Relaxed structures: P63/mmc WS2(0001) on F-43m ZnSe(110)

10 cells of WS2(0001) on 4 of ZnSe(110), with [1-100] along [001]; the film is strained by +2.9% and +0.8% in the plane and −0.4% along its normal. The learned potential PET-MAD placed the film on the substrate, for up to three pairs of terminations. DFT then relaxed up to 6 Å on each side of the interface, with the rest of the substrate held and the rest of the film rigid, and the same atoms of each slab alone.

The interface (80 S, 40 Se, 40 W and 40 Zn atoms), relaxed in r2SCAN+rVV10:
200
Lattice="0 5.6447 0 -15.9657 0 0 0 0 56" pbc="T T F"
Se -11.977 4.357 6.579
Se -7.986 4.357 6.579
Se -3.995 4.357 6.579
Se -0.003 4.357 6.579
Zn -13.975 3.236 7.211
Zn -9.983 3.236 7.211
Zn -5.992 3.236 7.211
Zn -2 3.236 7.211
Zn -11.973 5.633 8.647
Zn -7.982 5.633 8.647
Zn -3.991 5.633 8.647
Zn 0.001 5.633 8.647
Se -13.971 1.408 8.749
Se -9.979 1.408 8.749
Se -5.988 1.408 8.749
Se -1.996 1.408 8.749
Zn -13.969 2.833 10.747
Zn -9.977 2.833 10.747
Zn -5.986 2.833 10.747
Zn -1.994 2.833 10.747
Se -11.974 4.252 10.703
Se -7.982 4.252 10.703
Se -3.991 4.252 10.703
Se 0 4.252 10.703
Zn -11.974 0 12.717
Zn -7.983 0 12.717
Zn -3.991 0 12.717
Zn 0 0 12.717
Se -13.97 1.411 12.717
Se -9.979 1.411 12.717
Se -5.987 1.411 12.717
Se -1.996 1.411 12.717
Zn -13.97 2.822 14.712
Zn -9.979 2.822 14.712
Zn -5.987 2.822 14.712
Zn -1.996 2.822 14.712
Se -11.974 4.234 14.712
Se -7.983 4.234 14.712
Se -3.991 4.234 14.712
Se 0 4.234 14.712
Zn -11.974 0 16.708
Zn -7.983 0 16.708
Zn -3.991 0 16.708
Zn 0 0 16.708
Se -13.97 1.411 16.708
Se -9.979 1.411 16.708
Se -5.987 1.411 16.708
Se -1.996 1.411 16.708
Zn -13.97 2.822 18.704
Zn -9.979 2.822 18.704
Zn -5.987 2.822 18.704
Zn -1.996 2.822 18.704
Se -11.974 4.234 18.704
Se -7.983 4.234 18.704
Se -3.991 4.234 18.704
Se 0 4.234 18.704
Zn -11.973 0.011 20.675
Zn -7.982 0.013 20.673
Zn -3.99 0.013 20.672
Zn 0.001 0.011 20.674
Se -13.969 1.427 20.707
Se -9.977 1.427 20.708
Se -5.986 1.428 20.709
Se -1.995 1.428 20.709
Se -15.964 4.221 22.664
Se -11.972 4.221 22.664
Se -7.981 4.224 22.663
Se -3.989 4.226 22.663
Zn -13.967 2.802 22.759
Zn -9.978 2.804 22.758
Zn -5.985 2.809 22.757
Zn -1.992 2.806 22.759
Zn -11.966 0.381 24.229
Zn -7.971 0.392 24.217
Zn -3.994 0.394 24.216
Zn -0.007 0.383 24.226
Se -13.97 1.514 24.806
Se -9.969 1.525 24.812
Se -5.983 1.545 24.821
Se -2 1.533 24.817
S -15.44 0.094 27.945
S -12.241 0.097 27.944
S -7.458 2.916 27.948
S -4.257 2.913 27.946
S -9.045 0.085 27.95
S -5.855 0.075 27.956
S -2.667 0.08 27.953
S -13.838 2.938 27.962
S -10.653 2.931 27.958
S -1.059 2.926 27.955
W -10.644 1.046 29.487
W -7.451 1.037 29.49
W -4.261 1.035 29.491
W -1.069 1.043 29.489
W -13.84 1.051 29.486
W -15.436 3.869 29.505
W -12.243 3.872 29.506
W -9.05 3.861 29.501
W -5.857 3.851 29.497
W -2.663 3.857 29.499
S -15.436 0.106 31.034
S -12.243 0.109 31.034
S -9.05 0.097 31.035
S -5.856 0.087 31.036
S -2.663 0.093 31.036
S -13.839 2.919 31.045
S -10.646 2.916 31.043
S -7.453 2.908 31.039
S -4.26 2.907 31.039
S -1.067 2.913 31.042
S -15.437 1.934 34.188
S -12.244 1.934 34.188
S -9.05 1.934 34.188
S -5.857 1.934 34.188
S -2.664 1.934 34.188
S -13.84 4.757 34.188
S -10.647 4.757 34.188
S -7.454 4.757 34.188
S -4.261 4.757 34.188
S -1.068 4.757 34.188
W -13.84 0.989 35.734
W -10.647 0.989 35.734
W -7.454 0.989 35.734
W -4.261 0.989 35.734
W -1.067 0.989 35.734
W -15.437 3.812 35.734
W -12.243 3.812 35.734
W -9.05 3.812 35.734
W -5.857 3.812 35.734
W -2.664 3.812 35.734
S -15.437 1.934 37.28
S -12.244 1.934 37.28
S -9.05 1.934 37.28
S -5.857 1.934 37.28
S -2.664 1.934 37.28
S -13.84 4.757 37.28
S -10.647 4.757 37.28
S -7.454 4.757 37.28
S -4.261 4.757 37.28
S -1.068 4.757 37.28
S -13.84 0.986 40.375
S -10.647 0.986 40.375
S -7.454 0.986 40.375
S -4.261 0.986 40.375
S -1.067 0.986 40.375
S -15.436 3.808 40.375
S -12.243 3.808 40.375
S -9.05 3.808 40.375
S -5.857 3.808 40.375
S -2.664 3.808 40.375
W -15.436 1.931 41.921
W -12.243 1.931 41.921
W -9.05 1.931 41.921
W -5.857 1.931 41.921
W -2.664 1.931 41.921
W -13.84 4.753 41.921
W -10.647 4.753 41.921
W -7.454 4.753 41.921
W -4.26 4.753 41.921
W -1.067 4.753 41.921
S -13.84 0.986 43.467
S -10.647 0.986 43.467
S -7.454 0.986 43.467
S -4.261 0.986 43.467
S -1.067 0.986 43.467
S -15.437 3.808 43.467
S -12.243 3.808 43.467
S -9.05 3.808 43.467
S -5.857 3.808 43.467
S -2.664 3.808 43.467
S -15.437 1.935 46.523
S -12.244 1.935 46.523
S -9.051 1.935 46.523
S -5.857 1.935 46.523
S -2.664 1.935 46.523
S -13.84 4.757 46.523
S -10.647 4.757 46.523
S -7.454 4.757 46.523
S -4.261 4.757 46.523
S -1.068 4.757 46.523
W -13.841 0.99 48.069
W -10.648 0.99 48.069
W -7.455 0.99 48.069
W -4.261 0.99 48.069
W -1.068 0.99 48.069
W -15.438 3.813 48.069
W -12.244 3.813 48.069
W -9.051 3.813 48.069
W -5.858 3.813 48.069
W -2.665 3.813 48.069
S -15.436 1.936 49.615
S -12.243 1.936 49.615
S -9.05 1.936 49.615
S -5.857 1.936 49.615
S -2.664 1.936 49.615
S -13.839 4.758 49.615
S -10.646 4.758 49.615
S -7.453 4.758 49.615
S -4.26 4.758 49.615
S -1.067 4.758 49.615

The strained slab of P63/mmc WS2(0001) alone (80 S and 40 W atoms), relaxed in r2SCAN+rVV10:
120
Lattice="0 5.6447 0 -15.9657 0 0 0 0 34.56" pbc="T T F"
S -15.434 0.099 6.474
S -12.241 0.099 6.474
S -9.048 0.099 6.474
S -5.855 0.099 6.474
S -2.661 0.099 6.474
S -13.837 2.922 6.474
S -10.645 2.922 6.474
S -7.451 2.922 6.474
S -4.258 2.922 6.474
S -1.065 2.922 6.474
W -13.837 1.046 8.017
W -10.644 1.046 8.017
W -7.451 1.046 8.017
W -4.258 1.046 8.017
W -1.065 1.046 8.017
W -15.434 3.869 8.017
W -12.241 3.869 8.017
W -9.048 3.868 8.018
W -5.854 3.868 8.017
W -2.661 3.868 8.017
S -15.433 0.1 9.559
S -12.241 0.1 9.559
S -9.047 0.1 9.558
S -5.854 0.1 9.558
S -2.661 0.1 9.558
S -13.837 2.922 9.559
S -10.644 2.922 9.559
S -7.451 2.922 9.558
S -4.257 2.922 9.558
S -1.064 2.922 9.558
S -15.431 1.971 12.607
S -12.237 1.971 12.607
S -9.044 1.971 12.607
S -5.851 1.971 12.607
S -2.658 1.971 12.607
S -13.834 4.793 12.607
S -10.641 4.793 12.607
S -7.448 4.793 12.607
S -4.254 4.793 12.607
S -1.061 4.793 12.607
W -13.834 1.026 14.153
W -10.641 1.026 14.153
W -7.447 1.026 14.153
W -4.254 1.026 14.153
W -1.061 1.026 14.153
W -15.43 3.848 14.153
W -12.237 3.848 14.153
W -9.044 3.848 14.153
W -5.851 3.848 14.153
W -2.658 3.848 14.153
S -15.431 1.971 15.699
S -12.237 1.971 15.699
S -9.044 1.971 15.699
S -5.851 1.971 15.699
S -2.658 1.971 15.699
S -13.834 4.793 15.699
S -10.641 4.793 15.699
S -7.448 4.793 15.699
S -4.255 4.793 15.699
S -1.062 4.793 15.699
S -13.834 1.022 18.794
S -10.64 1.022 18.794
S -7.447 1.022 18.794
S -4.254 1.022 18.794
S -1.061 1.022 18.794
S -15.43 3.845 18.794
S -12.237 3.845 18.794
S -9.044 3.845 18.794
S -5.851 3.845 18.794
S -2.658 3.845 18.794
W -15.43 1.967 20.34
W -12.237 1.967 20.34
W -9.044 1.967 20.34
W -5.851 1.967 20.34
W -2.658 1.967 20.34
W -13.834 4.789 20.34
W -10.64 4.789 20.34
W -7.447 4.789 20.34
W -4.254 4.789 20.34
W -1.061 4.789 20.34
S -13.834 1.022 21.887
S -10.641 1.022 21.887
S -7.447 1.022 21.887
S -4.254 1.022 21.887
S -1.061 1.022 21.887
S -15.43 3.845 21.887
S -12.237 3.845 21.887
S -9.044 3.845 21.887
S -5.851 3.845 21.887
S -2.658 3.845 21.887
S -15.431 1.971 24.942
S -12.238 1.971 24.942
S -9.044 1.971 24.942
S -5.851 1.971 24.942
S -2.658 1.971 24.942
S -13.834 4.793 24.942
S -10.641 4.793 24.942
S -7.448 4.793 24.942
S -4.255 4.793 24.942
S -1.062 4.793 24.942
W -13.835 1.027 26.488
W -10.642 1.027 26.488
W -7.449 1.027 26.488
W -4.255 1.027 26.488
W -1.062 1.027 26.488
W -15.431 3.849 26.488
W -12.238 3.849 26.488
W -9.045 3.849 26.488
W -5.852 3.849 26.488
W -2.659 3.849 26.488
S -15.43 1.972 28.035
S -12.237 1.972 28.035
S -9.044 1.972 28.035
S -5.85 1.972 28.035
S -2.657 1.972 28.035
S -13.833 4.794 28.035
S -10.64 4.794 28.035
S -7.447 4.794 28.035
S -4.254 4.794 28.035
S -1.061 4.794 28.035
